Relaxed structures: In0.4375Ga0.5625As/In0.3125Al0.6875As on In0.375Ga0.625As(001)

Each layer is strained to the substrate's lattice, and an alloy is one quasirandom cell.

A superlattice of the two layers (Al15As48Ga14In19), relaxed in r2SCAN:
96
Lattice="8.2222 0 0 0 8.2222 0 0 0 34.9132" pbc="T T T"
Ga 4.105 4.144 0.8
In 8.214 4.148 0.81
Ga 4.104 8.186 0.826
In 8.215 8.182 0.772
As 6.079 0.003 2.303
As 6.051 4.111 2.285
As 2.157 4.214 2.253
As 2.131 8.12 2.271
In 2.097 2.068 3.724
Ga 6.106 2.071 3.689
Ga 2.105 6.154 3.71
Ga 6.114 6.155 3.674
As 8.209 6.085 4.999
As 8.099 2.15 5.109
As 4.123 6.168 5.132
As 4.222 2.051 5.242
Ga 4.143 4.145 6.547
Ga 8.172 4.154 6.524
In 8.18 8.193 6.549
Ga 4.154 8.185 6.556
As 2.164 0.003 7.945
As 2.055 4.114 7.852
As 6.149 4.219 7.978
As 6.058 8.122 8.069
In 2.124 2.083 9.498
In 6.112 2.081 9.503
In 2.113 6.144 9.495
Ga 6.111 6.15 9.498
As 8.116 6.172 10.87
As 0.006 2.046 10.987
As 4.221 6.146 11.073
As 4.121 2.068 11.192
Ga 4.157 4.143 12.521
In 8.18 4.147 12.49
Ga 4.156 8.184 12.506
In 8.181 8.181 12.519
As 2.148 4.217 13.898
As 2.167 8.115 13.926
As 6.077 4.109 14.044
As 6.054 8.22 14.068
In 2.109 2.07 15.379
Ga 6.102 2.068 15.442
Ga 2.116 6.15 15.372
Ga 6.11 6.151 15.431
As 0.027 6.164 16.681
As 8.139 2.053 16.791
As 4.084 6.065 16.856
As 4.184 2.153 16.966
In 0.016 4.146 18.34
In 0.018 8.184 18.33
Al 4.101 4.142 18.388
In 4.095 8.187 18.385
As 6.083 4.227 19.815
As 2.142 4.11 19.899
As 6.185 8.116 19.904
As 2.041 0.003 19.989
Al 2.065 2.072 21.324
In 6.161 2.08 21.308
Al 2.066 6.151 21.315
Al 6.161 6.151 21.309
As 4.126 6.165 22.696
As 8.211 6.151 22.684
As 0.095 2.064 22.793
As 4.018 2.056 22.806
Al 4.116 4.141 24.108
Al 8.22 4.138 24.11
Al 4.116 8.191 24.112
Al 8.22 8.189 24.111
As 2.057 4.22 25.433
As 6.157 -0.001 25.521
As 6.168 4.109 25.498
As 2.066 8.114 25.457
In 2.074 2.07 26.909
Al 6.155 2.07 26.912
Al 2.069 6.151 26.907
Al 6.157 6.15 26.903
As 0.012 6.163 28.234
As 8.127 2.055 28.348
As 4.102 6.066 28.293
As 4.213 2.153 28.407
Al 4.113 4.144 29.837
In 4.108 8.187 29.83
In 0.012 4.145 29.889
In 0.013 8.184 29.881
As 6.046 4.225 31.321
As 2.188 4.112 31.385
As 6.146 8.117 31.413
As 2.088 0.003 31.478
Al 2.12 2.075 32.813
In 6.109 2.081 32.818
Al 6.113 6.148 32.813
Al 2.114 6.15 32.804
As 8.217 6.142 34.06
As 0.105 2.074 34.176
As 4.12 6.17 34.277
As 4.012 2.052 34.389
